Relaxed structures from a DFT study of AlMe2Cl adsorbed on Ru(0001), with a full layer of H in fcc hollows

They can include metastable forms and reference structures, such as a clean host or a free molecule. Learned potentials proposed many of the starting structures, and made any amorphous part.

A slab (AlC2ClH22Ru64), relaxed in r2SCAN+rVV10 with the first 32 atoms held:
90
Lattice="10.788 0 0 -5.394 9.3427 0 0 0 28" pbc="T T F"
Ru 0 1.557 5
Ru 2.697 1.557 5
Ru 5.394 1.557 5
Ru 8.091 1.557 5
Ru -1.349 3.893 5
Ru 1.349 3.893 5
Ru 4.045 3.893 5
Ru 6.743 3.893 5
Ru -2.697 6.229 5
Ru 0 6.229 5
Ru 2.697 6.229 5
Ru 5.394 6.229 5
Ru -4.045 8.564 5
Ru -1.349 8.564 5
Ru 1.349 8.564 5
Ru 4.045 8.564 5
Ru 1.349 0.779 7.126
Ru 4.045 0.779 7.126
Ru 6.743 0.779 7.126
Ru 9.44 0.779 7.126
Ru 0 3.114 7.126
Ru 2.697 3.114 7.126
Ru 5.394 3.114 7.126
Ru 8.091 3.114 7.126
Ru -1.349 5.45 7.126
Ru 1.349 5.45 7.126
Ru 4.045 5.45 7.126
Ru 6.743 5.45 7.126
Ru -2.697 7.786 7.126
Ru 0 7.786 7.126
Ru 2.697 7.786 7.126
Ru 5.394 7.786 7.126
Ru 0.005 1.555 9.234
Ru 2.701 1.553 9.226
Ru 5.399 1.556 9.232
Ru 8.097 1.553 9.229
Ru -1.344 3.889 9.231
Ru 1.351 3.891 9.236
Ru 4.051 3.889 9.233
Ru 6.748 3.891 9.233
Ru -2.693 6.226 9.233
Ru 0.005 6.227 9.233
Ru 2.702 6.228 9.231
Ru 5.399 6.226 9.23
Ru -4.041 8.561 9.23
Ru -1.342 8.56 9.24
Ru 1.353 8.56 9.234
Ru 4.05 8.563 9.23
Ru 1.358 0.775 11.336
Ru 4.051 0.777 11.337
Ru 6.747 0.78 11.334
Ru 9.448 0.779 11.333
Ru 0.004 3.109 11.34
Ru 2.705 3.106 11.335
Ru 5.401 3.109 11.338
Ru 8.1 3.109 11.337
Ru -1.341 5.447 11.336
Ru 1.353 5.443 11.334
Ru 4.057 5.445 11.333
Ru 6.748 5.446 11.338
Ru -2.692 7.78 11.339
Ru 0.004 7.782 11.338
Ru 5.405 7.781 11.335
Ru 2.698 7.776 11.353
H 2.714 4.649 12.35
H 5.401 0.032 12.361
H -1.339 2.33 12.379
H 1.357 2.331 12.374
H 4.055 2.333 12.376
H 6.754 2.329 12.375
H -2.689 4.664 12.371
H 0.007 4.669 12.374
H 5.402 4.664 12.375
H -4.039 7.002 12.377
H -1.37 6.984 12.362
H 1.416 7.002 12.402
H 4.052 7.012 12.37
H -5.382 9.335 12.368
H -2.682 9.334 12.375
H 2.7 9.328 12.352
H 4.097 8.615 14.642
H 8.125 0.397 14.73
H 1.596 4.743 14.659
H 3.311 5.175 14.74
Al 1.876 7.308 14.805
Cl -0.196 7.811 14.954
C 2.313 5.438 15.101
C 3.114 8.782 15.088
H 2.304 5.258 16.183
H 3.263 8.88 16.171

A slab (AlC2ClH22Ru64), relaxed in r2SCAN+rVV10 with the first 32 atoms held:
90
Lattice="10.788 0 0 -5.394 9.3427 0 0 0 28" pbc="T T F"
Ru 0 1.557 5
Ru 2.697 1.557 5
Ru 5.394 1.557 5
Ru 8.091 1.557 5
Ru -1.349 3.893 5
Ru 1.349 3.893 5
Ru 4.045 3.893 5
Ru 6.743 3.893 5
Ru -2.697 6.229 5
Ru 0 6.229 5
Ru 2.697 6.229 5
Ru 5.394 6.229 5
Ru -4.045 8.564 5
Ru -1.349 8.564 5
Ru 1.349 8.564 5
Ru 4.045 8.564 5
Ru 1.349 0.779 7.126
Ru 4.045 0.779 7.126
Ru 6.743 0.779 7.126
Ru 9.44 0.779 7.126
Ru 0 3.114 7.126
Ru 2.697 3.114 7.126
Ru 5.394 3.114 7.126
Ru 8.091 3.114 7.126
Ru -1.349 5.45 7.126
Ru 1.349 5.45 7.126
Ru 4.045 5.45 7.126
Ru 6.743 5.45 7.126
Ru -2.697 7.786 7.126
Ru 0 7.786 7.126
Ru 2.697 7.786 7.126
Ru 5.394 7.786 7.126
Ru 0.007 1.554 9.231
Ru 2.702 1.554 9.231
Ru 5.399 1.554 9.233
Ru 8.096 1.553 9.236
Ru -1.344 3.891 9.233
Ru 1.354 3.889 9.229
Ru 4.051 3.89 9.23
Ru 6.746 3.889 9.226
Ru -2.691 6.225 9.232
Ru 0.005 6.227 9.233
Ru 2.701 6.225 9.233
Ru 5.398 6.228 9.241
Ru -4.042 8.562 9.235
Ru -1.343 8.562 9.229
Ru 1.352 8.562 9.23
Ru 4.052 8.561 9.233
Ru 4.058 0.773 11.334
Ru 6.748 0.772 11.339
Ru 9.445 0.772 11.335
Ru 0.009 3.116 11.333
Ru 2.705 3.114 11.335
Ru 5.402 3.112 11.336
Ru 8.093 3.113 11.335
Ru -1.343 5.445 11.338
Ru 1.357 5.444 11.337
Ru 4.05 5.444 11.339
Ru 6.752 5.444 11.336
Ru -2.687 7.777 11.334
Ru 0.006 7.783 11.337
Ru 2.706 7.782 11.336
Ru 5.4 7.777 11.338
Ru 1.349 0.772 11.354
H -1.349 2.346 12.346
H 0.037 0.045 12.404
H 1.362 2.326 12.368
H 4.054 2.331 12.368
H 6.753 2.328 12.374
H -2.685 4.663 12.377
H 0.008 4.665 12.375
H 2.706 4.663 12.378
H 5.403 4.673 12.374
H -4.005 6.98 12.361
H -1.339 7.003 12.375
H 1.357 7.001 12.371
H 4.024 6.983 12.363
H -2.695 9.337 12.354
H 0.01 9.337 12.379
H 2.706 9.333 12.373
H 8.802 1.219 14.624
H 2.996 0.015 14.73
H 2.585 1.737 14.657
Al 0.433 0.316 14.79
H -0.834 2.556 14.758
Cl 5.362 7.578 14.953
C 2.3 0.775 15.088
C 9.738 1.537 15.088
H 2.44 0.854 16.174
H 9.558 1.579 16.169

A slab (AlC2ClH22Ru64), relaxed in r2SCAN+rVV10 with the first 32 atoms held:
90
Lattice="10.788 0 0 -5.394 9.3427 0 0 0 28" pbc="T T F"
Ru 0 1.557 5
Ru 2.697 1.557 5
Ru 5.394 1.557 5
Ru 8.091 1.557 5
Ru -1.349 3.893 5
Ru 1.349 3.893 5
Ru 4.045 3.893 5
Ru 6.743 3.893 5
Ru -2.697 6.229 5
Ru 0 6.229 5
Ru 2.697 6.229 5
Ru 5.394 6.229 5
Ru -4.045 8.564 5
Ru -1.349 8.564 5
Ru 1.349 8.564 5
Ru 4.045 8.564 5
Ru 1.349 0.779 7.126
Ru 4.045 0.779 7.126
Ru 6.743 0.779 7.126
Ru 9.44 0.779 7.126
Ru 0 3.114 7.126
Ru 2.697 3.114 7.126
Ru 5.394 3.114 7.126
Ru 8.091 3.114 7.126
Ru -1.349 5.45 7.126
Ru 1.349 5.45 7.126
Ru 4.045 5.45 7.126
Ru 6.743 5.45 7.126
Ru -2.697 7.786 7.126
Ru 0 7.786 7.126
Ru 2.697 7.786 7.126
Ru 5.394 7.786 7.126
Ru 0.005 1.554 9.234
Ru 2.701 1.554 9.237
Ru 5.398 1.555 9.229
Ru 8.097 1.555 9.229
Ru -1.344 3.889 9.228
Ru 1.353 3.89 9.235
Ru 4.051 3.889 9.229
Ru 6.749 3.889 9.237
Ru -2.693 6.226 9.229
Ru 0.005 6.226 9.232
Ru 2.702 6.226 9.229
Ru 5.4 6.225 9.229
Ru -4.04 8.563 9.236
Ru -1.343 8.561 9.234
Ru 1.353 8.562 9.232
Ru 4.05 8.562 9.235
Ru 1.358 0.773 11.339
Ru 4.054 0.774 11.338
Ru 6.746 0.776 11.333
Ru 9.451 0.776 11.344
Ru 0.008 3.105 11.344
Ru 2.708 3.111 11.337
Ru 5.399 3.108 11.338
Ru 8.096 3.112 11.334
Ru -1.344 5.448 11.333
Ru 1.358 5.45 11.336
Ru 4.052 5.446 11.335
Ru 6.75 5.449 11.338
Ru -2.689 7.78 11.338
Ru 0.008 7.781 11.338
Ru 2.702 7.777 11.336
Ru 5.403 7.778 11.337
H -1.326 2.322 12.393
H 4.049 2.327 12.379
H 6.753 2.334 12.371
H 1.365 2.374 12.363
H -2.69 4.664 12.371
H 0.011 4.671 12.353
H 2.707 4.666 12.373
H 5.403 4.666 12.37
H -4.036 7.009 12.379
H -1.337 7 12.374
H 1.359 7.001 12.378
H 4.055 7.002 12.373
H -2.662 9.322 12.365
H 0.013 9.337 12.374
H 2.703 9.334 12.353
H 5.369 9.309 12.363
H 7.762 1.253 14.693
H 0.528 4.203 14.721
H -1.239 4.329 14.695
H 3.351 9.123 14.722
Al -0.526 1.857 14.852
Cl 1.317 0.785 14.963
C 8.657 0.794 15.117
C -0.396 3.777 15.117
H 8.493 0.703 16.198
H -0.396 3.964 16.198

A slab (AlC2ClH22Ru64), relaxed in r2SCAN+rVV10 with the first 32 atoms held:
90
Lattice="10.788 0 0 -5.394 9.3427 0 0 0 28" pbc="T T F"
Ru 0 1.557 5
Ru 2.697 1.557 5
Ru 5.394 1.557 5
Ru 8.091 1.557 5
Ru -1.349 3.893 5
Ru 1.349 3.893 5
Ru 4.045 3.893 5
Ru 6.743 3.893 5
Ru -2.697 6.229 5
Ru 0 6.229 5
Ru 2.697 6.229 5
Ru 5.394 6.229 5
Ru -4.045 8.564 5
Ru -1.349 8.564 5
Ru 1.349 8.564 5
Ru 4.045 8.564 5
Ru 1.349 0.779 7.126
Ru 4.045 0.779 7.126
Ru 6.743 0.779 7.126
Ru 9.44 0.779 7.126
Ru 0 3.114 7.126
Ru 2.697 3.114 7.126
Ru 5.394 3.114 7.126
Ru 8.091 3.114 7.126
Ru -1.349 5.45 7.126
Ru 1.349 5.45 7.126
Ru 4.045 5.45 7.126
Ru 6.743 5.45 7.126
Ru -2.697 7.786 7.126
Ru 0 7.786 7.126
Ru 2.697 7.786 7.126
Ru 5.394 7.786 7.126
Ru 0.005 1.554 9.231
Ru 2.701 1.554 9.231
Ru 5.399 1.553 9.235
Ru 8.096 1.554 9.233
Ru -1.344 3.89 9.23
Ru 1.353 3.889 9.23
Ru 4.051 3.891 9.233
Ru 6.749 3.89 9.226
Ru -2.692 6.228 9.24
Ru 0.006 6.225 9.233
Ru 2.702 6.226 9.234
Ru 5.398 6.224 9.232
Ru -4.039 8.562 9.234
Ru -1.345 8.561 9.233
Ru 1.354 8.562 9.231
Ru 4.051 8.563 9.229
Ru 4.056 0.773 11.335
Ru 6.753 0.772 11.339
Ru 9.442 0.773 11.334
Ru 0.007 3.114 11.335
Ru 2.704 3.115 11.333
Ru 5.405 3.113 11.335
Ru 8.097 3.112 11.336
Ru -1.337 5.444 11.338
Ru 1.356 5.444 11.337
Ru 4.055 5.445 11.339
Ru 6.748 5.443 11.337
Ru -2.688 7.777 11.339
Ru 0.007 7.781 11.336
Ru 2.705 7.783 11.337
Ru 5.4 7.777 11.334
Ru 1.364 0.772 11.354
H 4.067 2.345 12.348
H 2.681 0.042 12.401
H -1.339 2.333 12.367
H 1.352 2.323 12.37
H 6.752 2.328 12.373
H -2.687 4.673 12.374
H 0.011 4.662 12.378
H 2.709 4.666 12.375
H 5.403 4.663 12.378
H -1.31 6.984 12.363
H 1.361 7 12.371
H 4.055 7.003 12.375
H 6.723 6.98 12.361
H -5.376 9.339 12.353
H 0.01 9.334 12.373
H 2.707 9.337 12.379
H 4.591 1.305 14.641
H -0.007 1.606 14.646
H 3.381 2.593 14.739
H 5.069 9.208 14.734
Al 2.216 0.3 14.8
Cl -2.613 7.587 14.959
C 0.328 0.665 15.09
C 3.639 1.591 15.092
H 0.175 0.748 16.173
H 3.807 1.662 16.173

A slab (AlC2ClH22Ru64), relaxed in r2SCAN+rVV10 with the first 32 atoms held:
90
Lattice="10.788 0 0 -5.394 9.3427 0 0 0 28" pbc="T T F"
Ru 0 1.557 5
Ru 2.697 1.557 5
Ru 5.394 1.557 5
Ru 8.091 1.557 5
Ru -1.349 3.893 5
Ru 1.349 3.893 5
Ru 4.045 3.893 5
Ru 6.743 3.893 5
Ru -2.697 6.229 5
Ru 0 6.229 5
Ru 2.697 6.229 5
Ru 5.394 6.229 5
Ru -4.045 8.564 5
Ru -1.349 8.564 5
Ru 1.349 8.564 5
Ru 4.045 8.564 5
Ru 1.349 0.779 7.126
Ru 4.045 0.779 7.126
Ru 6.743 0.779 7.126
Ru 9.44 0.779 7.126
Ru 0 3.114 7.126
Ru 2.697 3.114 7.126
Ru 5.394 3.114 7.126
Ru 8.091 3.114 7.126
Ru -1.349 5.45 7.126
Ru 1.349 5.45 7.126
Ru 4.045 5.45 7.126
Ru 6.743 5.45 7.126
Ru -2.697 7.786 7.126
Ru 0 7.786 7.126
Ru 2.697 7.786 7.126
Ru 5.394 7.786 7.126
Ru 0.024 1.548 9.242
Ru 2.689 1.545 9.245
Ru 5.393 1.551 9.234
Ru 8.098 1.556 9.219
Ru -1.345 3.889 9.227
Ru 1.351 3.882 9.222
Ru 4.044 3.89 9.233
Ru 6.746 3.888 9.222
Ru -2.69 6.231 9.226
Ru 0.009 6.226 9.219
Ru 2.699 6.224 9.231
Ru 5.397 6.227 9.226
Ru -4.038 8.581 9.245
Ru -1.349 8.568 9.246
Ru 1.356 8.557 9.227
Ru 4.057 8.567 9.231
Ru 4.071 0.761 11.329
Ru 6.753 0.775 11.323
Ru 9.418 0.782 11.317
Ru -0.02 3.132 11.317
Ru 5.427 3.127 11.315
Ru 8.09 3.107 11.326
Ru -1.343 5.445 11.323
Ru 6.748 5.444 11.322
Ru 1.357 5.455 11.327
Ru 4.056 5.457 11.336
Ru -2.681 7.762 11.327
Ru 0.017 7.773 11.33
Ru 2.704 7.781 11.334
Ru 5.392 7.75 11.317
Ru 2.721 3.112 11.37
Ru 1.384 0.772 11.822
H 0.069 9.297 12.346
H 5.262 9.278 12.289
H -1.341 2.337 12.37
H 6.741 2.329 12.372
H 1.281 2.479 12.377
H 4.049 2.486 12.384
H -2.689 4.663 12.357
H 0.003 4.677 12.361
H 2.7 4.668 12.356
H 5.415 4.669 12.37
H -4.034 6.996 12.366
H -1.329 7.004 12.368
H 1.358 6.997 12.374
H 4.051 6.999 12.379
H -2.618 9.209 12.423
H 2.7 9.338 12.369
Al 2.643 1.945 13.849
C 1.007 0.491 14.049
H -4.582 8.765 14.066
H 0.109 1.042 14.322
H 1.081 3.835 14.648
Cl 4.337 0.938 14.729
H 1.718 0.573 14.898
H 2.77 4.254 14.925
C 2.049 3.434 14.959
H 1.971 3.11 16.002

A slab (AlC2ClH22Ru64), relaxed in rev-vdW-DF2 with the first 32 atoms held:
90
Lattice="10.8452 0 0 -5.4226 9.3922 0 0 0 28.1484" pbc="T T F"
Ru 0 1.565 5.027
Ru 2.711 1.565 5.027
Ru 5.423 1.565 5.027
Ru 8.134 1.565 5.027
Ru -1.356 3.914 5.027
Ru 1.356 3.914 5.027
Ru 4.066 3.914 5.027
Ru 6.779 3.914 5.027
Ru -2.711 6.262 5.027
Ru 0 6.262 5.027
Ru 2.711 6.262 5.027
Ru 5.423 6.262 5.027
Ru -4.066 8.609 5.027
Ru -1.356 8.609 5.027
Ru 1.356 8.609 5.027
Ru 4.066 8.609 5.027
Ru 1.356 0.783 7.164
Ru 4.066 0.783 7.164
Ru 6.779 0.783 7.164
Ru 9.49 0.783 7.164
Ru 0 3.131 7.164
Ru 2.711 3.131 7.164
Ru 5.423 3.131 7.164
Ru 8.134 3.131 7.164
Ru -1.356 5.479 7.164
Ru 1.356 5.479 7.164
Ru 4.066 5.479 7.164
Ru 6.779 5.479 7.164
Ru -2.711 7.827 7.164
Ru 0 7.827 7.164
Ru 2.711 7.827 7.164
Ru 5.423 7.827 7.164
Ru 0.005 1.563 9.282
Ru 2.716 1.562 9.276
Ru 5.428 1.563 9.281
Ru 8.14 1.562 9.278
Ru -1.351 3.91 9.28
Ru 1.359 3.911 9.282
Ru 4.072 3.91 9.282
Ru 6.784 3.911 9.281
Ru -2.707 6.258 9.282
Ru 0.005 6.26 9.281
Ru 2.717 6.26 9.278
Ru 5.428 6.259 9.279
Ru -4.062 8.607 9.28
Ru -1.349 8.606 9.286
Ru 1.36 8.606 9.281
Ru 4.072 8.607 9.279
Ru 1.364 0.779 11.396
Ru 4.072 0.781 11.396
Ru 6.782 0.783 11.393
Ru 9.498 0.783 11.391
Ru 0.005 3.126 11.398
Ru 2.718 3.124 11.394
Ru 5.429 3.126 11.397
Ru 8.141 3.126 11.396
Ru -1.348 5.477 11.396
Ru 1.36 5.472 11.391
Ru 4.077 5.474 11.392
Ru 6.784 5.475 11.397
Ru -2.705 7.822 11.397
Ru 0.004 7.824 11.396
Ru 2.714 7.82 11.409
Ru 5.432 7.823 11.395
H 5.429 0.024 12.432
H -1.347 2.343 12.444
H 1.364 2.343 12.442
H 4.075 2.345 12.443
H 6.789 2.341 12.443
H -2.703 4.69 12.439
H 0.009 4.695 12.443
H 2.724 4.679 12.424
H 5.43 4.69 12.442
H -4.061 7.04 12.444
H -1.368 7.027 12.437
H 4.069 7.051 12.441
H -5.411 9.385 12.437
H -2.698 9.385 12.443
H 2.714 9.374 12.425
H 1.409 7.039 12.456
H 8.087 0.627 14.835
H 1.797 4.961 14.806
H 3.507 5.474 14.836
H 4.106 8.964 14.805
Al 1.959 7.535 15.007
Cl -0.155 7.91 15.096
C 2.506 5.676 15.249
C 3.107 9.1 15.246
H 2.549 5.462 16.332
H 3.245 9.259 16.33

A slab (AlC2ClH22Ru64), relaxed in vdW-DF2 with the first 32 atoms held:
90
Lattice="11.1785 0 0 -5.5893 9.6809 0 0 0 29.0136" pbc="T T F"
Ru 0 1.613 5.181
Ru 2.795 1.613 5.181
Ru 5.589 1.613 5.181
Ru 8.384 1.613 5.181
Ru -1.398 4.034 5.181
Ru 1.398 4.034 5.181
Ru 4.191 4.034 5.181
Ru 6.987 4.034 5.181
Ru -2.795 6.455 5.181
Ru 0 6.455 5.181
Ru 2.795 6.455 5.181
Ru 5.589 6.455 5.181
Ru -4.191 8.874 5.181
Ru -1.398 8.874 5.181
Ru 1.398 8.874 5.181
Ru 4.191 8.874 5.181
Ru 1.398 0.807 7.384
Ru 4.191 0.807 7.384
Ru 6.987 0.807 7.384
Ru 9.782 0.807 7.384
Ru 0 3.227 7.384
Ru 2.795 3.227 7.384
Ru 5.589 3.227 7.384
Ru 8.384 3.227 7.384
Ru -1.398 5.647 7.384
Ru 1.398 5.647 7.384
Ru 4.191 5.647 7.384
Ru 6.987 5.647 7.384
Ru -2.795 8.068 7.384
Ru 0 8.068 7.384
Ru 2.795 8.068 7.384
Ru 5.589 8.068 7.384
Ru 0.006 1.611 9.566
Ru 2.8 1.61 9.565
Ru 5.595 1.611 9.566
Ru 8.39 1.611 9.565
Ru -1.392 4.03 9.565
Ru 1.402 4.03 9.566
Ru 4.198 4.03 9.565
Ru 6.992 4.031 9.567
Ru -2.79 6.451 9.566
Ru 0.005 6.451 9.565
Ru 2.8 6.451 9.564
Ru 5.596 6.451 9.565
Ru -4.186 8.872 9.565
Ru -1.391 8.871 9.569
Ru 1.402 8.871 9.566
Ru 4.197 8.872 9.566
Ru 1.405 0.803 11.748
Ru 4.198 0.805 11.748
Ru 6.992 0.804 11.746
Ru 9.788 0.805 11.747
Ru 0.005 3.223 11.747
Ru 2.803 3.221 11.746
Ru 5.595 3.223 11.748
Ru 8.391 3.223 11.748
Ru -1.392 5.644 11.746
Ru 1.403 5.646 11.745
Ru 4.2 5.643 11.745
Ru 6.993 5.644 11.748
Ru -2.79 8.064 11.748
Ru 0.005 8.065 11.744
Ru 2.799 8.063 11.745
Ru 5.599 8.064 11.746
H 5.596 0.01 12.762
H -1.39 2.416 12.773
H 1.403 2.418 12.769
H 4.197 2.418 12.772
H 6.993 2.416 12.77
H -2.788 4.838 12.77
H 0.007 4.839 12.764
H 2.802 4.835 12.761
H 5.593 4.838 12.77
H 1.421 7.248 12.785
H -4.187 7.257 12.772
H -1.403 7.25 12.761
H 4.201 7.258 12.763
H -5.584 9.676 12.769
H -2.786 9.676 12.77
H 2.799 9.677 12.762
H 0.625 4.796 15.325
H 3.025 9.272 15.329
H 2.397 4.761 15.396
H 4.034 7.816 15.392
Al 1.55 7.181 15.696
Cl -0.349 8.201 15.721
C 1.501 5.222 15.821
C 3.155 8.305 15.821
H 1.452 4.926 16.875
H 3.378 8.506 16.875
